Relaxed structures from a DFT study of O2 adsorbed on Ru(0001) precovered with 2.5 acac per nm²

They can include metastable forms and reference structures, such as a clean host or a free molecule. Learned potentials proposed many of the starting structures, and made any amorphous part.

A slab (C20H28O10Ru100), relaxed in rev-vdW-DF2 with the first 50 atoms held:
158
Lattice="13.5531 0 0 -6.7765 11.7373 0 0 0 25" pbc="T T F"
Ru 0 1.565 6
Ru 2.711 1.565 6
Ru 5.421 1.565 6
Ru 8.132 1.565 6
Ru 10.842 1.565 6
Ru -1.355 3.912 6
Ru 1.355 3.912 6
Ru 4.066 3.912 6
Ru 6.777 3.912 6
Ru 9.487 3.912 6
Ru -2.711 6.26 6
Ru 0 6.26 6
Ru 2.711 6.26 6
Ru 5.421 6.26 6
Ru 8.132 6.26 6
Ru -4.066 8.607 6
Ru -1.355 8.607 6
Ru 1.355 8.607 6
Ru 4.066 8.607 6
Ru 6.776 8.607 6
Ru -5.421 10.955 6
Ru -2.711 10.955 6
Ru 0 10.955 6
Ru 2.711 10.955 6
Ru 5.421 10.955 6
Ru 1.355 0.782 8.138
Ru 4.066 0.782 8.138
Ru 6.777 0.782 8.138
Ru 9.487 0.782 8.138
Ru 12.198 0.782 8.138
Ru 0 3.13 8.138
Ru 2.711 3.13 8.138
Ru 5.421 3.13 8.138
Ru 8.132 3.13 8.138
Ru 10.843 3.13 8.138
Ru -1.355 5.477 8.138
Ru 1.355 5.477 8.138
Ru 4.066 5.477 8.138
Ru 6.777 5.477 8.138
Ru 9.487 5.477 8.138
Ru -2.711 7.825 8.138
Ru 0 7.825 8.138
Ru 2.711 7.825 8.138
Ru 5.421 7.825 8.138
Ru 8.132 7.825 8.138
Ru -4.066 10.172 8.138
Ru -1.355 10.172 8.138
Ru 1.355 10.172 8.138
Ru 4.066 10.172 8.138
Ru 6.777 10.172 8.138
Ru 2.709 6.268 10.246
Ru 0.01 1.553 10.268
Ru 2.709 1.569 10.291
Ru 5.427 1.563 10.28
Ru 8.134 1.564 10.266
Ru 10.85 1.561 10.282
Ru -1.369 3.905 10.254
Ru 1.375 3.91 10.258
Ru 4.057 3.913 10.258
Ru 6.769 3.913 10.264
Ru 9.489 3.914 10.274
Ru -2.716 6.275 10.274
Ru -0.005 6.287 10.261
Ru 5.418 6.263 10.267
Ru 8.137 6.263 10.271
Ru -4.069 8.609 10.283
Ru -1.346 8.603 10.285
Ru 1.338 8.595 10.278
Ru 4.072 8.607 10.279
Ru 6.77 8.606 10.289
Ru -5.417 10.959 10.283
Ru -2.697 10.963 10.274
Ru 0.003 10.96 10.278
Ru 2.704 10.966 10.28
Ru 5.424 10.959 10.279
Ru 4.087 0.781 12.314
Ru 9.469 0.802 12.339
Ru 5.413 3.13 12.294
Ru 10.831 3.133 12.307
Ru -0.017 3.2 12.324
Ru 8.108 3.158 12.31
Ru -1.296 5.418 12.328
Ru 1.305 5.436 12.332
Ru 6.793 5.46 12.293
Ru 2.698 7.795 12.296
Ru 8.129 7.812 12.338
Ru -4.026 10.207 12.348
Ru -1.367 10.212 12.318
Ru 1.358 10.169 12.339
Ru 4.047 10.173 12.347
Ru 6.777 10.182 12.331
Ru 1.371 0.805 12.361
Ru 12.21 0.825 12.383
Ru 2.762 3.153 12.386
Ru 9.491 5.449 12.351
Ru 4.1 5.484 12.415
Ru -2.708 7.815 12.395
Ru 5.401 7.784 12.359
Ru 6.757 0.811 12.499
Ru -0.007 7.845 12.518
O 0.021 4.671 13.755
H 3.834 9.602 14.137
H -4.49 10.581 14.222
O 9.123 0.987 14.348
O 0.076 7.72 14.261
C 7.832 1.356 14.414
C 4.687 5.021 14.441
C 4.2 6.43 14.421
O 5.131 7.397 14.366
O 8.287 7.829 14.381
O 6.629 10.314 14.367
C 5.556 11.068 14.422
O 1.249 0.976 14.487
O 2.958 3.356 14.513
O 9.743 5.377 14.468
C -4.078 8.37 14.475
O 1.304 10.128 14.465
C 12.419 0.782 14.589
H 8.188 3.526 14.561
C -2.87 7.58 14.608
C 6.767 0.358 14.658
H 5.746 5.007 14.75
H 2.48 7.725 14.808
C -4.017 9.811 14.918
C 4.289 10.39 14.851
H 11.536 1.238 15.047
C 0.141 1.353 14.978
C -2.947 6.176 14.951
H -2.011 8.097 15.041
C 7.646 2.703 15.082
C 3.875 3.986 15.098
C 0.414 10.781 15.077
H 3.496 11.081 15.145
H 5.895 0.752 15.187
H 6.588 2.971 15.177
H 2.196 6.015 15.191
C 2.958 6.807 15.199
H -3.007 10.136 15.186
H 0.165 3.389 15.554
H 4.558 9.674 15.648
H -0.974 5.923 15.707
H -4.715 9.928 15.765
C -2.005 5.663 15.999
C 0.18 2.401 16.051
H 8.111 2.654 16.086
H -2.103 4.576 16.1
H 3.255 7.032 16.242
H -0.137 9.104 16.277
C -0.099 10.199 16.364
H 1.127 2.322 16.6
C 4.1 3.695 16.557
H -1.081 10.609 16.636
H -0.678 2.33 16.733
H 3.832 2.655 16.791
H 5.135 3.905 16.858
H -2.217 6.154 16.964
H 3.447 4.359 17.151
H 0.607 10.458 17.173

A slab (C20H28O10Ru100), relaxed in rev-vdW-DF2 with the first 50 atoms held:
158
Lattice="13.5531 0 0 -6.7765 11.7373 0 0 0 25" pbc="T T F"
Ru 0 1.565 6
Ru 2.711 1.565 6
Ru 5.421 1.565 6
Ru 8.132 1.565 6
Ru 10.842 1.565 6
Ru -1.355 3.912 6
Ru 1.355 3.912 6
Ru 4.066 3.912 6
Ru 6.777 3.912 6
Ru 9.487 3.912 6
Ru -2.711 6.26 6
Ru 0 6.26 6
Ru 2.711 6.26 6
Ru 5.421 6.26 6
Ru 8.132 6.26 6
Ru -4.066 8.607 6
Ru -1.355 8.607 6
Ru 1.355 8.607 6
Ru 4.066 8.607 6
Ru 6.776 8.607 6
Ru -5.421 10.955 6
Ru -2.711 10.955 6
Ru 0 10.955 6
Ru 2.711 10.955 6
Ru 5.421 10.955 6
Ru 1.355 0.782 8.138
Ru 4.066 0.782 8.138
Ru 6.777 0.782 8.138
Ru 9.487 0.782 8.138
Ru 12.198 0.782 8.138
Ru 0 3.13 8.138
Ru 2.711 3.13 8.138
Ru 5.421 3.13 8.138
Ru 8.132 3.13 8.138
Ru 10.843 3.13 8.138
Ru -1.355 5.477 8.138
Ru 1.355 5.477 8.138
Ru 4.066 5.477 8.138
Ru 6.777 5.477 8.138
Ru 9.487 5.477 8.138
Ru -2.711 7.825 8.138
Ru 0 7.825 8.138
Ru 2.711 7.825 8.138
Ru 5.421 7.825 8.138
Ru 8.132 7.825 8.138
Ru -4.066 10.172 8.138
Ru -1.355 10.172 8.138
Ru 1.355 10.172 8.138
Ru 4.066 10.172 8.138
Ru 6.777 10.172 8.138
Ru 0.007 1.55 10.265
Ru 2.71 1.561 10.267
Ru 5.425 1.556 10.275
Ru 8.126 1.568 10.274
Ru 10.855 1.569 10.273
Ru -1.37 3.907 10.252
Ru 1.376 3.908 10.257
Ru 4.056 3.904 10.257
Ru 6.761 3.916 10.28
Ru 9.482 3.914 10.284
Ru -2.72 6.272 10.275
Ru -0.002 6.283 10.261
Ru 2.706 6.266 10.254
Ru 5.428 6.25 10.268
Ru 8.131 6.253 10.29
Ru -4.074 8.604 10.287
Ru -1.343 8.594 10.276
Ru 1.34 8.588 10.299
Ru 4.064 8.608 10.259
Ru 6.781 8.603 10.287
Ru -5.417 10.956 10.279
Ru -2.704 10.952 10.271
Ru 0.002 10.95 10.279
Ru 2.706 10.96 10.272
Ru 5.429 10.96 10.272
Ru 4.077 0.762 12.303
Ru 9.503 0.798 12.314
Ru 2.719 3.12 12.309
Ru 10.847 3.138 12.302
Ru -0.004 3.202 12.328
Ru -1.294 5.422 12.329
Ru 1.319 5.412 12.337
Ru 6.742 5.486 12.34
Ru 2.78 7.819 12.328
Ru 5.36 7.839 12.317
Ru -1.372 10.195 12.307
Ru 1.357 10.186 12.347
Ru 4.06 10.196 12.325
Ru 6.778 10.178 12.327
Ru 1.388 0.817 12.353
Ru 6.756 0.762 12.39
Ru 12.22 0.828 12.387
Ru 5.358 3.101 12.363
Ru 8.123 3.155 12.366
Ru 4.092 5.439 12.424
Ru 9.508 5.46 12.356
Ru -2.698 7.82 12.392
Ru 8.121 7.806 12.351
Ru -4.034 10.204 12.355
Ru 0.007 7.847 12.538
O 0.006 4.674 13.758
H 7.896 3.802 14.117
O 4.091 7.647 14.125
H 3.611 9.924 14.165
H -4.524 10.61 14.197
C 5.132 5.485 14.339
O 0.132 7.748 14.278
O 9.391 0.953 14.355
C 8.199 1.513 14.401
H 6.08 6.088 14.433
C 3.936 6.322 14.418
O 8.281 7.823 14.407
O 6.639 10.337 14.363
C 5.576 11.108 14.435
O 1.3 1.036 14.489
O 5.201 3.123 14.501
O 9.798 5.422 14.475
C -4.097 8.397 14.475
O 1.252 10.269 14.47
C 7.002 0.692 14.595
C 12.467 0.817 14.6
C -2.866 7.641 14.604
C 8.201 2.946 14.854
C -2.899 6.238 14.943
C -4.06 9.842 14.904
C 4.318 10.431 14.911
C 0.187 1.393 14.984
H -2.02 8.183 15.032
C 0.404 11.049 14.991
H 6.168 1.21 15.072
H 11.589 1.284 15.054
C 5.188 4.228 15.102
H 1.896 6.567 15.06
H 9.202 3.223 15.198
H -3.06 10.178 15.19
H 2.576 4.953 15.409
C 2.805 6.028 15.368
H 3.644 11.118 15.428
H 0.157 3.434 15.541
H 4.616 9.569 15.524
H 7.455 3.11 15.641
H -0.918 6.084 15.716
H -4.779 9.963 15.733
C 0.224 2.451 16.047
H -1.961 4.654 16.045
C -1.934 5.748 15.981
H -0.521 9.442 16.061
C -0.366 10.524 16.173
H -1.314 11.06 16.312
H 3.076 6.382 16.382
H 1.19 2.407 16.569
C 5.297 4.245 16.597
H -0.607 2.362 16.759
H 6.173 4.846 16.896
H 5.39 3.226 16.994
H 4.419 4.733 17.047
H -2.192 6.189 16.959
H 0.245 10.687 17.078

A slab (C20H28O10Ru100), relaxed in rev-vdW-DF2 with the first 50 atoms held:
158
Lattice="13.5531 0 0 -6.7765 11.7373 0 0 0 25" pbc="T T F"
Ru 0 1.565 6
Ru 2.711 1.565 6
Ru 5.421 1.565 6
Ru 8.132 1.565 6
Ru 10.842 1.565 6
Ru -1.355 3.912 6
Ru 1.355 3.912 6
Ru 4.066 3.912 6
Ru 6.777 3.912 6
Ru 9.487 3.912 6
Ru -2.711 6.26 6
Ru 0 6.26 6
Ru 2.711 6.26 6
Ru 5.421 6.26 6
Ru 8.132 6.26 6
Ru -4.066 8.607 6
Ru -1.355 8.607 6
Ru 1.355 8.607 6
Ru 4.066 8.607 6
Ru 6.776 8.607 6
Ru -5.421 10.955 6
Ru -2.711 10.955 6
Ru 0 10.955 6
Ru 2.711 10.955 6
Ru 5.421 10.955 6
Ru 1.355 0.782 8.138
Ru 4.066 0.782 8.138
Ru 6.777 0.782 8.138
Ru 9.487 0.782 8.138
Ru 12.198 0.782 8.138
Ru 0 3.13 8.138
Ru 2.711 3.13 8.138
Ru 5.421 3.13 8.138
Ru 8.132 3.13 8.138
Ru 10.843 3.13 8.138
Ru -1.355 5.477 8.138
Ru 1.355 5.477 8.138
Ru 4.066 5.477 8.138
Ru 6.777 5.477 8.138
Ru 9.487 5.477 8.138
Ru -2.711 7.825 8.138
Ru 0 7.825 8.138
Ru 2.711 7.825 8.138
Ru 5.421 7.825 8.138
Ru 8.132 7.825 8.138
Ru -4.066 10.172 8.138
Ru -1.355 10.172 8.138
Ru 1.355 10.172 8.138
Ru 4.066 10.172 8.138
Ru 6.777 10.172 8.138
Ru 2.703 1.546 10.234
Ru 1.344 3.906 10.248
Ru 0.005 1.584 10.281
Ru 5.426 1.578 10.259
Ru 8.134 1.564 10.271
Ru 10.843 1.558 10.283
Ru -1.347 3.904 10.278
Ru 4.082 3.912 10.251
Ru 6.775 3.904 10.286
Ru 9.488 3.915 10.279
Ru -2.715 6.267 10.278
Ru 0.005 6.26 10.272
Ru 2.706 6.262 10.261
Ru 5.43 6.271 10.296
Ru 8.125 6.265 10.279
Ru -4.067 8.61 10.269
Ru -1.352 8.608 10.27
Ru 1.356 8.606 10.273
Ru 4.079 8.606 10.28
Ru 6.771 8.613 10.277
Ru -2.714 10.946 10.278
Ru -5.42 10.958 10.275
Ru 0 10.96 10.273
Ru 2.71 10.961 10.273
Ru 5.422 10.957 10.284
Ru 4.064 0.741 12.302
Ru 6.75 0.741 12.306
Ru 1.391 0.762 12.307
Ru 2.763 3.095 12.316
Ru 8.129 3.102 12.343
Ru 10.849 3.127 12.321
Ru -1.357 5.482 12.329
Ru 1.351 5.47 12.342
Ru 4.038 5.483 12.308
Ru 6.763 5.465 12.344
Ru 8.117 7.842 12.333
Ru -4.068 10.215 12.316
Ru -1.365 10.219 12.32
Ru 6.787 10.21 12.338
Ru 9.458 0.778 12.383
Ru 12.238 0.774 12.375
Ru 5.394 3.093 12.363
Ru 0.06 3.171 12.399
Ru 9.464 5.481 12.354
Ru -0.02 7.826 12.363
Ru 5.41 7.811 12.435
Ru -2.726 7.87 12.374
Ru 2.67 7.871 12.362
Ru 1.371 10.135 12.355
Ru 4.041 10.156 12.362
C 2.818 4.288 14.136
H 9.075 4.885 14.101
O 2.275 9.131 14.052
H 12.87 0.841 14.17
O 4.837 3.003 14.344
H 3.518 5.17 14.282
O -1.586 5.58 14.346
O 3.555 9.852 14.277
O 8.036 2.894 14.434
C 3.496 3.022 14.44
O 10.812 3.016 14.356
O 0.5 3.612 14.352
C 1.398 4.622 14.445
O 6.581 5.367 14.438
C -2.687 6.28 14.439
O 7.836 7.884 14.359
O -0.263 7.998 14.423
C 6.588 8.339 14.43
H 7.032 10.498 14.424
C 10.762 1.713 14.455
C 9.504 0.999 14.592
C 5.442 7.444 14.611
C -2.657 7.722 14.574
C -1.439 8.472 14.679
C 8.269 1.698 14.828
H -0.949 10.576 14.754
C 12.021 1.053 14.933
C 9.62 5.568 14.861
H -3.558 8.188 14.978
C 6.489 9.714 15.027
H 2.803 11.725 15.003
C 5.772 6.104 15.057
H 4.584 7.922 15.094
H 3.268 1.022 15.204
H 5.451 10.005 15.199
H 8.856 6.24 15.254
H 6.231 1.283 15.374
C 2.917 2.041 15.429
H 1.82 2.06 15.418
C -1.483 9.816 15.358
H 11.824 0.116 15.458
H 1.852 6.443 15.524
H -1.003 1.785 15.566
H 9.906 4.763 15.555
C 1.193 5.566 15.606
H 0.157 5.911 15.645
H -2.505 10.163 15.555
C 7.248 1.079 15.742
H 7.424 0.007 15.885
H 7.052 9.704 15.979
H -0.923 9.722 16.305
H 3.273 2.312 16.442
H 5.354 4.527 16.442
C 5.259 5.618 16.384
H 1.431 5.023 16.542
H 4.217 5.931 16.542
H 7.344 1.584 16.72
H 5.86 6.082 17.186

A slab (C20H28O10Ru100), relaxed in rev-vdW-DF2 with the first 50 atoms held:
158
Lattice="13.5531 0 0 -6.7765 11.7373 0 0 0 25" pbc="T T F"
Ru 0 1.565 6
Ru 2.711 1.565 6
Ru 5.421 1.565 6
Ru 8.132 1.565 6
Ru 10.842 1.565 6
Ru -1.355 3.912 6
Ru 1.355 3.912 6
Ru 4.066 3.912 6
Ru 6.777 3.912 6
Ru 9.487 3.912 6
Ru -2.711 6.26 6
Ru 0 6.26 6
Ru 2.711 6.26 6
Ru 5.421 6.26 6
Ru 8.132 6.26 6
Ru -4.066 8.607 6
Ru -1.355 8.607 6
Ru 1.355 8.607 6
Ru 4.066 8.607 6
Ru 6.776 8.607 6
Ru -5.421 10.955 6
Ru -2.711 10.955 6
Ru 0 10.955 6
Ru 2.711 10.955 6
Ru 5.421 10.955 6
Ru 1.355 0.782 8.138
Ru 4.066 0.782 8.138
Ru 6.777 0.782 8.138
Ru 9.487 0.782 8.138
Ru 12.198 0.782 8.138
Ru 0 3.13 8.138
Ru 2.711 3.13 8.138
Ru 5.421 3.13 8.138
Ru 8.132 3.13 8.138
Ru 10.843 3.13 8.138
Ru -1.355 5.477 8.138
Ru 1.355 5.477 8.138
Ru 4.066 5.477 8.138
Ru 6.777 5.477 8.138
Ru 9.487 5.477 8.138
Ru -2.711 7.825 8.138
Ru 0 7.825 8.138
Ru 2.711 7.825 8.138
Ru 5.421 7.825 8.138
Ru 8.132 7.825 8.138
Ru -4.066 10.172 8.138
Ru -1.355 10.172 8.138
Ru 1.355 10.172 8.138
Ru 4.066 10.172 8.138
Ru 6.777 10.172 8.138
Ru 2.705 1.548 10.239
Ru 1.343 3.904 10.249
Ru -0.001 1.583 10.268
Ru 5.422 1.579 10.27
Ru 8.133 1.565 10.284
Ru 10.844 1.562 10.279
Ru -1.344 3.905 10.289
Ru 4.082 3.915 10.252
Ru 6.777 3.904 10.286
Ru 9.491 3.913 10.28
Ru -2.715 6.263 10.274
Ru 0.006 6.259 10.272
Ru 2.705 6.262 10.262
Ru 5.429 6.273 10.295
Ru 8.127 6.264 10.278
Ru -4.072 8.612 10.267
Ru -1.358 8.607 10.271
Ru 1.36 8.607 10.272
Ru 4.077 8.608 10.276
Ru 6.769 8.613 10.275
Ru -0.001 10.95 10.279
Ru -5.42 10.957 10.279
Ru -2.711 10.95 10.273
Ru 2.709 10.966 10.271
Ru 5.423 10.965 10.268
Ru 4.045 0.738 12.304
Ru 1.363 0.775 12.31
Ru 12.237 0.78 12.31
Ru 2.763 3.096 12.32
Ru 8.135 3.118 12.339
Ru 10.86 3.112 12.343
Ru -1.352 5.493 12.326
Ru 1.349 5.47 12.34
Ru 4.035 5.489 12.31
Ru 6.764 5.476 12.347
Ru 9.468 5.484 12.349
Ru 8.118 7.848 12.33
Ru 1.375 10.115 12.342
Ru -4.048 10.215 12.318
Ru -1.385 10.186 12.3
Ru 6.745 0.739 12.358
Ru 9.508 0.783 12.392
Ru 0.044 3.146 12.421
Ru 5.384 3.117 12.364
Ru -0.02 7.829 12.36
Ru 5.407 7.815 12.415
Ru -2.731 7.862 12.365
Ru 2.673 7.872 12.361
Ru 4.043 10.182 12.366
Ru 6.77 10.233 12.355
C 2.817 4.315 14.129
H 9.159 4.879 14.109
O 2.279 9.122 14.051
H 6.166 0.808 14.192
O 4.836 3.034 14.346
H 3.522 5.195 14.277
O -1.562 5.652 14.339
O 3.554 9.851 14.276
H 7.018 10.631 14.311
O 8.122 2.914 14.386
C 3.494 3.049 14.439
O 10.932 2.964 14.431
O 0.498 3.652 14.36
C 1.401 4.651 14.449
O 6.591 5.432 14.447
C -2.663 6.365 14.394
O 7.86 7.971 14.361
C 6.615 8.432 14.412
C 8.281 1.613 14.455
O -0.243 8.162 14.453
C 9.582 0.992 14.614
C 5.475 7.533 14.604
C -2.612 7.817 14.566
C 9.65 5.642 14.828
C 7.083 0.813 14.89
C 10.765 1.772 14.86
C 6.506 9.834 14.947
H -3.51 8.248 15.017
C -1.362 8.421 14.978
H 2.814 11.714 15.019
C 5.788 6.189 15.053
H 4.612 8.014 15.075
H 5.474 10.134 15.147
H 3.261 1.053 15.214
H 12.804 1.227 15.229
H 8.857 6.305 15.177
H 0.556 11.518 15.156
H 1.819 2.097 15.428
C 2.915 2.076 15.436
H 1.838 6.494 15.505
H 9.953 4.894 15.579
C 1.205 5.6 15.61
H 6.613 1.351 15.733
H 0.159 5.911 15.674
C 11.842 1.244 15.769
H -1.988 10.274 15.831
H 7.116 9.883 15.868
C -1.391 9.393 16.126
H 11.606 0.253 16.173
H 3.276 2.35 16.446
H 5.278 4.612 16.407
C 5.24 5.708 16.367
H -0.373 9.708 16.382
H 1.481 5.072 16.544
H 4.216 6.073 16.528
H 11.967 1.967 16.591
H -1.884 8.946 17.003
H 5.863 6.122 17.18
